Relaxed structures: Fd-3m YPt2(100) on F-43m BeS(100)

4 cells of YPt2(100) on 10 of BeS(100), with [011] along [02-1]; the film is strained by +0.8% and +0.8% in the plane and −0.7% along its normal. The learned potential PET-MAD placed the film on the substrate, for up to three pairs of terminations. DFT then relaxed up to 6 Å on each side of the interface, with the rest of the substrate held and the rest of the film rigid, and the same atoms of each slab alone.

The strained slab of Fd-3m YPt2(100) alone (56 Pt and 28 Y atoms), relaxed in r2SCAN+rVV10:
84
Lattice="-3.4399 10.3196 0 -10.3196 -3.4399 0 0 0 25.6" pbc="T T F"
Y -11.492 1.712 6.837
Y -6.542 4.168 6.845
Y -13.026 6.167 6.845
Y -8.082 8.622 6.833
Pt -10.922 4.605 7.648
Pt -8.649 5.729 7.647
Pt -9.365 -0.092 7.713
Pt -6.775 0.109 7.717
Pt -4.006 1.025 7.704
Pt -1.815 2.427 7.71
Pt -5.883 6.71 7.654
Pt -3.371 7.07 7.657
Y -8.902 2.57 8.731
Y -10.668 7.768 8.734
Y -3.725 4.283 8.756
Y -5.529 9.496 8.753
Pt -10.171 -2.324 9.185
Pt -5.96 2.341 9.184
Pt -11.858 2.863 9.476
Pt -7.715 7.474 9.475
Pt -6.812 4.904 9.588
Pt -12.757 5.434 9.588
Pt -5.119 -0.237 9.751
Pt -11.014 0.254 9.751
Y -8.067 0.008 10.546
Y -9.786 5.168 10.546
Y -4.627 6.891 10.546
Y -2.907 1.728 10.558
Pt -7.612 2.993 11.393
Pt -5.054 3.841 11.399
Pt -11.961 7.345 11.393
Pt -4.198 9.935 11.399
Pt -10.228 2.176 11.477
Pt -2.475 4.773 11.475
Pt -9.343 8.16 11.479
Pt -6.777 9.004 11.473
Y -10.646 -0.852 12.391
Y -5.486 0.868 12.391
Y -12.366 4.308 12.391
Y -7.206 6.028 12.391
Pt -7.636 -1.282 13.338
Pt -2.476 0.438 13.338
Pt -8.496 1.298 13.338
Pt -3.336 3.018 13.338
Pt -9.356 3.878 13.338
Pt -4.196 5.598 13.338
Pt -10.216 6.458 13.338
Pt -5.056 8.178 13.338
Y -11.505 1.728 14.263
Y -6.345 3.448 14.263
Y -13.225 6.888 14.263
Y -8.065 8.608 14.263
Pt -9.352 -0.421 15.205
Pt -6.785 0.436 15.209
Pt -4.193 1.299 15.205
Pt -1.626 2.156 15.209
Pt -11.072 4.739 15.205
Pt -8.505 5.596 15.209
Pt -5.912 6.459 15.205
Pt -3.345 7.316 15.209
Y -8.928 2.588 16.202
Y -3.768 4.308 16.202
Y -10.648 7.748 16.202
Y -5.488 9.468 16.202
Pt -10.213 -2.155 17.035
Pt -5.053 -0.435 17.035
Pt -11.08 0.452 17.032
Pt -5.92 2.172 17.032
Pt -11.932 3.005 17.035
Pt -6.773 4.725 17.035
Pt -12.8 5.612 17.032
Pt -7.64 7.332 17.032
Y -8.073 0.008 18.259
Y -2.913 1.728 18.259
Y -9.793 5.168 18.259
Y -4.633 6.887 18.259
Pt -10.151 2.181 18.829
Pt -7.727 2.985 18.814
Pt -4.991 3.901 18.829
Pt -2.567 4.705 18.814
Pt -11.871 7.341 18.829
Pt -9.447 8.145 18.814
Pt -6.711 9.061 18.829
Pt -4.287 9.865 18.814

The interface (80 Be, 56 Pt, 80 S and 28 Y atoms), relaxed in r2SCAN+rVV10:
244
Lattice="-3.4399 10.3196 0 -10.3196 -3.4399 0 0 0 44.8" pbc="T T F"
Be -6.879 0.002 6.713
Be 0 0.002 6.713
Be -10.319 3.442 6.713
Be -3.439 3.442 6.713
Be -6.879 6.881 6.713
S -6.879 -1.857 6.879
S -10.322 -1.58 6.878
S -10.319 1.583 6.879
S -3.44 1.583 6.879
S -6.882 1.859 6.878
S -6.879 5.022 6.879
S -10.322 5.299 6.878
S -3.443 5.299 6.878
S -3.439 8.462 6.879
S -6.882 8.739 6.878
Be -8.601 -1.721 8.13
Be -8.599 1.717 8.131
Be -5.161 1.719 8.13
Be -1.719 1.717 8.131
Be -12.039 5.157 8.131
Be -8.601 5.159 8.13
Be -5.159 5.157 8.131
Be -1.721 5.159 8.13
Be -8.599 8.596 8.131
Be -5.161 8.598 8.13
S -8.594 -0.001 9.355
S -5.166 -0.002 9.355
S -1.714 -0.001 9.355
S -12.034 3.439 9.355
S -8.605 3.438 9.355
S -5.154 3.439 9.355
S -1.726 3.438 9.355
S -12.045 6.878 9.355
S -8.594 6.879 9.355
S -5.166 6.878 9.355
Be -10.319 0 10.564
Be -6.88 0 10.573
Be -3.439 0 10.564
Be 0 0 10.573
Be -10.32 3.44 10.573
Be -6.879 3.44 10.564
Be -3.44 3.44 10.573
Be -10.319 6.88 10.564
Be -6.88 6.88 10.573
Be -3.439 6.88 10.564
S -10.32 -1.72 11.768
S -6.88 -1.72 11.768
S -10.32 1.72 11.768
S -6.88 1.72 11.768
S -3.44 1.72 11.768
S -10.32 5.16 11.768
S -6.88 5.16 11.768
S -3.44 5.16 11.768
S -6.88 8.6 11.768
S -3.44 8.6 11.768
Be -8.6 -1.72 12.984
Be -5.16 -1.72 12.984
Be -8.6 1.72 12.984
Be -5.16 1.72 12.984
Be -1.72 1.72 12.984
Be -12.04 5.16 12.984
Be -8.6 5.16 12.984
Be -5.16 5.16 12.984
Be -1.72 5.16 12.984
Be -5.16 8.6 12.984
S -8.6 0 14.2
S -5.16 0 14.2
S -1.72 0 14.2
S -12.04 3.44 14.2
S -8.6 3.44 14.2
S -5.16 3.44 14.2
S -1.72 3.44 14.2
S -12.04 6.88 14.2
S -8.6 6.88 14.2
S -5.16 6.88 14.2
Be -10.32 0 15.416
Be -6.88 0 15.416
Be -3.44 0 15.416
Be 0 0 15.416
Be -10.32 3.44 15.416
Be -6.88 3.44 15.416
Be -3.44 3.44 15.416
Be -10.32 6.88 15.416
Be -6.88 6.88 15.416
Be -3.44 6.88 15.416
S -10.32 -1.72 16.633
S -6.88 -1.72 16.633
S -10.32 1.72 16.633
S -6.88 1.72 16.633
S -3.44 1.72 16.633
S -10.32 5.16 16.633
S -6.88 5.16 16.633
S -3.44 5.16 16.633
S -6.88 8.6 16.633
S -3.44 8.6 16.633
Be -8.6 -1.72 17.849
Be -5.16 -1.72 17.849
Be -8.6 1.72 17.849
Be -5.16 1.72 17.849
Be -1.72 1.72 17.849
Be -12.04 5.16 17.849
Be -8.6 5.16 17.849
Be -5.16 5.16 17.849
Be -1.72 5.16 17.849
Be -5.16 8.6 17.849
S -8.6 0 19.065
S -5.16 0 19.065
S -1.72 0 19.065
S -12.04 3.44 19.065
S -8.6 3.44 19.065
S -5.16 3.44 19.065
S -1.72 3.44 19.065
S -12.04 6.88 19.065
S -8.6 6.88 19.065
S -5.16 6.88 19.065
Be -10.326 -0.017 20.291
Be -6.887 0.027 20.265
Be -3.436 0.009 20.279
Be -0.008 0.006 20.27
Be -10.316 3.417 20.278
Be -6.882 3.445 20.279
Be -3.434 3.452 20.284
Be -10.319 6.879 20.251
Be -6.869 6.87 20.262
Be -3.435 6.872 20.294
S -6.926 -1.717 21.437
S -6.833 8.577 21.448
S -10.363 -1.748 21.526
S -10.315 1.694 21.509
S -6.931 1.74 21.486
S -3.453 1.744 21.491
S -10.263 5.162 21.469
S -6.821 5.168 21.502
S -3.428 5.152 21.532
S -3.439 8.625 21.477
Be -5.148 -1.714 22.533
Be -12.016 5.183 22.596
Be -8.635 -1.675 22.695
Be -12.009 1.666 22.729
Be -5.21 1.802 22.665
Be -8.514 5.103 22.673
Be -5.136 8.54 22.736
Be -1.78 1.634 22.755
Be -8.628 1.659 22.77
Be -5.129 5.195 22.798
S -5.264 0.013 23.664
S -11.933 3.509 23.797
S -8.543 6.921 23.846
S -8.7 -0.064 24.01
S -1.846 -0.106 23.979
S -1.816 3.34 24.023
S -8.507 3.424 23.988
S -5.22 3.479 24.021
S -11.96 6.886 23.956
S -5.031 6.896 24.024
Be -10.279 7.841 24.581
Be -3.717 -0.083 24.933
Be -3.184 6.764 25.061
Be -10.462 -0.609 25.283
Y -10.169 5.027 25.334
Pt -10.268 -3.16 25.528
Be -6.829 3.682 25.543
Pt -5.967 1.506 25.724
Pt -8.516 8.431 25.784
Pt -11.689 1.473 25.854
Y -8.758 1.471 26.335
Y -3.69 3.282 26.269
Y -5.449 8.337 26.365
Pt -3.969 0.159 27.166
Pt -3.368 6.364 27.226
Pt -9.325 -1.396 27.301
Pt -5.933 5.237 27.312
Pt -1.489 1.133 27.41
Pt -11.103 3.498 27.419
Pt -8.348 4.359 27.356
Pt -6.61 -0.514 27.473
Y -12.815 5.907 27.971
Y -8.31 7.284 28.171
Y -6.24 2.387 28.349
Y -11.38 0.492 28.39
Pt -3.385 1.998 29.1
Pt -5.101 7.169 29.095
Pt -7.619 -2.304 29.233
Pt -8.466 0.262 29.191
Pt -4.108 4.641 29.237
Pt -10.208 5.34 29.174
Pt -2.497 -0.56 29.295
Pt -9.327 2.809 29.282
Y -10.585 -2.09 30.139
Y -5.42 -0.282 30.137
Y -12.396 3.275 30.144
Y -7.148 4.974 30.183
Pt -10.184 1.042 31.087
Pt -7.604 1.903 31.087
Pt -5.024 2.763 31.087
Pt -2.444 3.623 31.087
Pt -11.904 6.202 31.087
Pt -9.324 7.062 31.087
Pt -6.744 7.922 31.087
Pt -4.164 8.782 31.087
Y -8.034 -1.107 32.035
Y -2.874 0.613 32.035
Y -9.754 4.052 32.035
Y -4.594 5.772 32.035
Pt -10.184 -3.257 32.983
Pt -5.024 -1.537 32.983
Pt -11.044 -0.677 32.983
Pt -5.884 1.042 32.983
Pt -11.904 1.903 32.983
Pt -6.744 3.623 32.983
Pt -12.764 4.482 32.983
Pt -7.604 6.202 32.983
Y -8.786 1.507 33.903
Y -3.626 3.227 33.903
Y -10.506 6.667 33.903
Y -5.346 8.387 33.903
Pt -9.227 -1.505 34.802
Pt -4.068 0.215 34.802
Pt -10.947 3.655 34.802
Pt -5.788 5.375 34.802
Pt -6.667 -0.646 34.959
Pt -1.507 1.074 34.959
Pt -8.387 4.514 34.959
Pt -3.227 6.234 34.959
Y -11.308 0.666 35.672
Y -6.149 2.386 35.672
Y -13.028 5.826 35.672
Y -7.869 7.546 35.672
Pt -7.633 -2.468 36.749
Pt -2.473 -0.748 36.749
Pt -9.353 2.692 36.749
Pt -4.193 4.412 36.749
Pt -8.536 0.206 36.762
Pt -3.377 1.926 36.762
Pt -10.256 5.366 36.762
Pt -5.096 7.086 36.762
Y -10.52 -1.939 37.634
Y -5.36 -0.219 37.634
Y -12.24 3.221 37.634
Y -7.08 4.94 37.634
Pt -7.08 2.07 38.124
Pt -1.92 3.789 38.124
Pt -8.8 7.229 38.124
Pt -3.64 8.949 38.124

The strained slab of Fd-3m YPt2(100) alone (56 Pt and 28 Y atoms), relaxed in r2SCAN+rVV10:
84
Lattice="-3.4399 10.3196 0 -10.3196 -3.4399 0 0 0 25.6" pbc="T T F"
Pt -11.718 1.409 6.713
Pt -6.558 3.128 6.713
Pt -13.438 6.568 6.713
Pt -8.278 8.289 6.713
Y -8.82 1.329 7.196
Y -3.66 3.049 7.195
Y -10.54 6.488 7.195
Y -5.38 8.209 7.196
Pt -9.372 -1.513 8.071
Pt -6.683 -0.611 8.068
Pt -4.212 0.208 8.07
Pt -1.523 1.11 8.068
Pt -11.092 3.648 8.07
Pt -8.403 4.549 8.068
Pt -5.932 5.367 8.071
Pt -3.243 6.269 8.068
Y -11.385 0.43 9.144
Y -6.225 2.15 9.144
Y -13.105 5.59 9.143
Y -7.946 7.31 9.143
Pt -7.553 -2.467 9.854
Pt -2.393 -0.746 9.854
Pt -9.273 2.693 9.854
Pt -4.113 4.414 9.855
Pt -8.408 0.087 10.002
Pt -3.249 1.808 10.002
Pt -10.128 5.247 10.002
Pt -4.968 6.967 10.001
Y -10.556 -2.085 10.946
Y -5.396 -0.365 10.946
Y -12.276 3.075 10.946
Y -7.116 4.795 10.946
Pt -10.16 1.034 11.85
Pt -7.58 1.894 11.85
Pt -5 2.754 11.85
Pt -2.42 3.614 11.85
Pt -11.88 6.194 11.85
Pt -9.3 7.053 11.85
Pt -6.72 7.913 11.85
Pt -4.14 8.773 11.85
Y -8.01 -1.116 12.797
Y -2.85 0.604 12.797
Y -9.73 4.043 12.797
Y -4.57 5.763 12.797
Pt -10.16 -3.266 13.745
Pt -5 -1.546 13.745
Pt -11.02 -0.686 13.745
Pt -5.86 1.034 13.745
Pt -11.88 1.894 13.745
Pt -6.72 3.614 13.745
Pt -12.74 4.473 13.745
Pt -7.58 6.194 13.745
Y -8.762 1.498 14.665
Y -3.602 3.218 14.665
Y -10.482 6.658 14.665
Y -5.322 8.378 14.665
Pt -9.203 -1.514 15.565
Pt -4.043 0.206 15.565
Pt -10.923 3.646 15.565
Pt -5.763 5.366 15.565
Pt -6.643 -0.655 15.721
Pt -1.483 1.065 15.721
Pt -8.363 4.505 15.721
Pt -3.203 6.225 15.721
Y -11.284 0.657 16.434
Y -6.125 2.377 16.434
Y -13.004 5.817 16.434
Y -7.844 7.537 16.434
Pt -7.609 -2.477 17.511
Pt -2.449 -0.757 17.511
Pt -8.512 0.197 17.524
Pt -3.352 1.917 17.524
Pt -9.329 2.683 17.511
Pt -4.169 4.403 17.511
Pt -10.232 5.357 17.524
Pt -5.072 7.077 17.524
Y -10.496 -1.948 18.396
Y -5.336 -0.228 18.396
Y -12.216 3.212 18.396
Y -7.056 4.932 18.396
Pt -7.056 2.061 18.886
Pt -1.896 3.781 18.886
Pt -8.776 7.22 18.886
Pt -3.616 8.94 18.886

The interface (80 Be, 56 Pt, 80 S and 28 Y atoms), relaxed in r2SCAN+rVV10:
244
Lattice="-3.4399 10.3196 0 -10.3196 -3.4399 0 0 0 44.8" pbc="T T F"
Be -6.879 0.002 6.616
Be 0 0.002 6.616
Be -10.319 3.442 6.616
Be -3.439 3.442 6.616
Be -6.879 6.881 6.616
S -6.879 -1.857 6.781
S -10.322 -1.58 6.78
S -10.319 1.583 6.781
S -3.44 1.583 6.781
S -6.882 1.859 6.78
S -6.879 5.022 6.781
S -10.322 5.299 6.78
S -3.443 5.299 6.78
S -3.439 8.462 6.781
S -6.882 8.739 6.78
Be -8.601 -1.721 8.032
Be -8.599 1.717 8.034
Be -5.161 1.719 8.032
Be -1.719 1.717 8.034
Be -12.039 5.157 8.034
Be -8.601 5.159 8.032
Be -5.159 5.157 8.034
Be -1.721 5.159 8.032
Be -8.599 8.596 8.034
Be -5.161 8.598 8.032
S -8.594 -0.001 9.258
S -5.166 -0.002 9.257
S -1.714 -0.001 9.258
S -12.034 3.439 9.258
S -8.605 3.438 9.257
S -5.154 3.439 9.258
S -1.726 3.438 9.257
S -12.045 6.878 9.257
S -8.594 6.879 9.258
S -5.166 6.878 9.257
Be -10.319 0 10.467
Be -6.88 0 10.475
Be -3.439 0 10.467
Be 0 0 10.475
Be -10.32 3.44 10.475
Be -6.879 3.44 10.467
Be -3.44 3.44 10.475
Be -10.319 6.88 10.467
Be -6.88 6.88 10.475
Be -3.439 6.88 10.467
S -10.32 -1.72 11.67
S -6.88 -1.72 11.67
S -10.32 1.72 11.67
S -6.88 1.72 11.67
S -3.44 1.72 11.67
S -10.32 5.16 11.67
S -6.88 5.16 11.67
S -3.44 5.16 11.67
S -6.88 8.6 11.67
S -3.44 8.6 11.67
Be -8.6 -1.72 12.886
Be -5.16 -1.72 12.886
Be -8.6 1.72 12.886
Be -5.16 1.72 12.886
Be -1.72 1.72 12.886
Be -12.04 5.16 12.886
Be -8.6 5.16 12.886
Be -5.16 5.16 12.886
Be -1.72 5.16 12.886
Be -5.16 8.6 12.886
S -8.6 0 14.103
S -5.16 0 14.103
S -1.72 0 14.103
S -12.04 3.44 14.103
S -8.6 3.44 14.103
S -5.16 3.44 14.103
S -1.72 3.44 14.103
S -12.04 6.88 14.103
S -8.6 6.88 14.103
S -5.16 6.88 14.103
Be -10.32 0 15.319
Be -6.88 0 15.319
Be -3.44 0 15.319
Be 0 0 15.319
Be -10.32 3.44 15.319
Be -6.88 3.44 15.319
Be -3.44 3.44 15.319
Be -10.32 6.88 15.319
Be -6.88 6.88 15.319
Be -3.44 6.88 15.319
S -10.32 -1.72 16.535
S -6.88 -1.72 16.535
S -10.32 1.72 16.535
S -6.88 1.72 16.535
S -3.44 1.72 16.535
S -10.32 5.16 16.535
S -6.88 5.16 16.535
S -3.44 5.16 16.535
S -6.88 8.6 16.535
S -3.44 8.6 16.535
Be -8.6 -1.72 17.751
Be -5.16 -1.72 17.751
Be -8.6 1.72 17.751
Be -5.16 1.72 17.751
Be -1.72 1.72 17.751
Be -12.04 5.16 17.751
Be -8.6 5.16 17.751
Be -5.16 5.16 17.751
Be -1.72 5.16 17.751
Be -5.16 8.6 17.751
S -8.6 0 18.967
S -5.16 0 18.967
S -1.72 0 18.967
S -12.04 3.44 18.967
S -8.6 3.44 18.967
S -5.16 3.44 18.967
S -1.72 3.44 18.967
S -12.04 6.88 18.967
S -8.6 6.88 18.967
S -5.16 6.88 18.967
Be -10.32 0 20.177
Be -6.88 0.018 20.17
Be -3.441 -0.039 20.19
Be -3.44 3.422 20.17
Be -10.31 3.45 20.175
Be -6.879 3.478 20.19
Be -10.316 6.882 20.158
Be -6.88 6.879 20.195
Be -3.443 6.879 20.158
Be -3.45 10.31 20.175
S -10.356 -1.729 21.383
S -6.894 -1.717 21.354
S -10.285 1.729 21.382
S -3.442 1.683 21.377
S -6.879 1.757 21.378
S -10.285 5.181 21.376
S -3.427 5.158 21.353
S -6.898 8.562 21.45
S -3.475 8.579 21.376
S -6.863 5.197 21.45
Be -8.615 -1.705 22.54
Be -12.026 1.706 22.538
Be -12.04 5.16 22.517
Be -1.756 1.641 22.62
Be -5.161 1.719 22.566
Be -8.567 1.799 22.62
Be -5.077 5.216 22.627
Be -8.685 8.544 22.628
Be -8.608 5.222 22.678
Be -5.153 8.538 22.678
S -11.957 3.442 23.683
S -1.763 3.426 23.748
S -12.123 6.878 23.684
S -8.562 0.015 23.751
S -5.322 0.011 23.769
S -5.002 3.428 23.769
S -1.712 -0.06 23.899
S -8.612 3.5 23.898
S -5.123 6.816 24.007
S -8.637 6.943 24.007
Be -3.537 -0.575 24.547
Be -6.787 4.011 24.547
Be -10.324 0 24.687
Be -10.446 6.544 24.749
Be -3.315 7.22 24.746
Y -7.179 -0.716 26.012
Y -3.146 4.157 26.008
Pt -11.901 3.779 26.094
Pt -12.187 6.53 26.092
Pt -4.627 0.489 26.177
Pt -5.699 2.944 26.176
Pt -6.483 5.588 26.152
Pt -7.28 8.166 26.152
Pt -9.947 -1.479 26.323
Pt -10.697 1.473 26.327
Y -1.677 -0.155 26.812
Y -8.646 3.587 26.809
Pt -10.701 5.376 27.985
Pt -3.061 8.38 27.989
Pt -9.034 0.409 28.069
Pt -6.464 1.372 28.085
Pt -3.854 2.065 28.078
Pt -1.286 3.028 28.072
Pt -8.106 6.355 28.119
Pt -5.656 7.395 28.118
Y -4.545 -0.994 28.72
Y -5.779 4.426 28.72
Y -9.184 -2.565 28.832
Y -11.464 2.559 28.835
Pt -7.269 -0.462 29.869
Pt -3.056 3.882 29.879
Pt -9.05 4.619 29.891
Pt -3.872 6.568 29.926
Pt -9.891 7.174 29.93
Pt -4.718 9.118 29.9
Pt -2.135 1.355 29.956
Pt -8.191 2.063 29.967
Y -10.317 -0.002 30.83
Y -5.157 1.719 30.807
Y -12.038 5.16 30.832
Y -6.877 6.88 30.797
Pt -8.172 -2.154 31.767
Pt -5.593 -1.294 31.767
Pt -3.013 -0.434 31.767
Pt -0.433 0.426 31.767
Pt -9.892 3.006 31.767
Pt -7.312 3.866 31.767
Pt -4.732 4.726 31.767
Pt -2.153 5.586 31.767
Y -7.742 0.856 32.715
Y -2.583 2.576 32.715
Y -9.462 6.016 32.715
Y -4.303 7.736 32.715
Pt -9.87 -1.267 33.661
Pt -4.71 0.453 33.661
Pt -10.734 1.295 33.674
Pt -5.574 3.015 33.674
Pt -11.589 3.893 33.661
Pt -6.43 5.613 33.661
Pt -12.454 6.455 33.674
Pt -7.294 8.175 33.674
Y -6.937 -1.741 34.531
Y -1.777 -0.021 34.531
Y -8.657 3.419 34.531
Y -3.497 5.139 34.531
Pt -6.684 1.202 35.365
Pt -1.524 2.922 35.365
Pt -8.404 6.362 35.365
Pt -3.244 8.082 35.365
Pt -9.273 0.358 35.8
Pt -4.114 2.078 35.8
Pt -10.993 5.518 35.8
Pt -5.833 7.238 35.8
Y -9.526 -2.602 36.357
Y -4.366 -0.883 36.357
Y -11.246 2.557 36.357
Y -6.086 4.277 36.357
Pt -7.237 -0.496 37.394
Pt -2.077 1.224 37.394
Pt -8.127 2.259 37.392
Pt -2.967 3.979 37.392
Pt -8.957 4.664 37.394
Pt -3.797 6.384 37.394
Pt -9.847 7.419 37.392
Pt -4.687 9.139 37.392
Y -10.723 -0.135 38.242
Y -5.563 1.585 38.242
Y -12.443 5.025 38.242
Y -7.283 6.745 38.242

The strained slab of Fd-3m YPt2(100) alone (56 Pt and 28 Y atoms), relaxed in r2SCAN+rVV10:
84
Lattice="-3.4399 10.3196 0 -10.3196 -3.4399 0 0 0 25.6" pbc="T T F"
Pt -10.777 1.321 6.794
Pt -5.615 3.042 6.794
Pt -12.497 6.481 6.794
Pt -7.335 8.201 6.794
Pt -9.869 -1.385 6.854
Pt -4.711 0.334 6.854
Pt -11.589 3.775 6.854
Pt -6.431 5.494 6.854
Y -6.877 -1.771 7.449
Y -8.597 3.389 7.449
Y -1.717 -0.052 7.45
Y -3.437 5.107 7.45
Pt -9.041 0.449 8.58
Pt -6.426 1.315 8.619
Pt -3.881 2.168 8.58
Pt -1.265 3.033 8.619
Pt -10.761 5.609 8.58
Pt -8.146 6.475 8.619
Pt -5.601 7.328 8.58
Pt -2.985 8.193 8.619
Y -9.458 -2.623 9.452
Y -4.298 -0.903 9.452
Y -11.178 2.537 9.452
Y -6.018 4.257 9.452
Pt -7.267 -0.609 10.27
Pt -2.107 1.112 10.271
Pt -8.987 4.551 10.27
Pt -3.827 6.272 10.271
Pt -8.12 1.954 10.57
Pt -2.96 3.675 10.569
Pt -9.84 7.114 10.57
Pt -4.68 8.835 10.569
Y -10.309 -0.04 11.4
Y -5.149 1.68 11.4
Y -12.029 5.12 11.4
Y -6.869 6.84 11.4
Pt -8.181 -2.155 12.306
Pt -5.601 -1.295 12.306
Pt -3.021 -0.435 12.306
Pt -0.441 0.425 12.306
Pt -9.9 3.005 12.306
Pt -7.321 3.865 12.306
Pt -4.741 4.725 12.306
Pt -2.161 5.585 12.306
Y -7.75 0.855 13.254
Y -2.591 2.575 13.254
Y -9.47 6.015 13.254
Y -4.311 7.735 13.254
Pt -9.878 -1.267 14.2
Pt -4.718 0.453 14.2
Pt -10.742 1.294 14.213
Pt -5.582 3.014 14.213
Pt -11.598 3.893 14.2
Pt -6.438 5.613 14.2
Pt -12.462 6.454 14.213
Pt -7.302 8.174 14.213
Y -6.945 -1.742 15.07
Y -1.785 -0.022 15.07
Y -8.665 3.418 15.07
Y -3.505 5.138 15.07
Pt -6.692 1.201 15.904
Pt -1.532 2.921 15.904
Pt -8.412 6.361 15.904
Pt -3.252 8.081 15.904
Pt -9.281 0.357 16.338
Pt -4.122 2.077 16.338
Pt -11.001 5.517 16.338
Pt -5.842 7.237 16.338
Y -9.534 -2.603 16.895
Y -4.374 -0.883 16.895
Y -11.254 2.557 16.895
Y -6.094 4.277 16.895
Pt -7.245 -0.497 17.932
Pt -2.085 1.223 17.932
Pt -8.135 2.259 17.931
Pt -2.975 3.979 17.931
Pt -8.965 4.663 17.932
Pt -3.805 6.383 17.932
Pt -9.855 7.418 17.931
Pt -4.695 9.138 17.931
Y -10.731 -0.136 18.781
Y -5.571 1.584 18.781
Y -12.451 5.024 18.781
Y -7.291 6.744 18.781
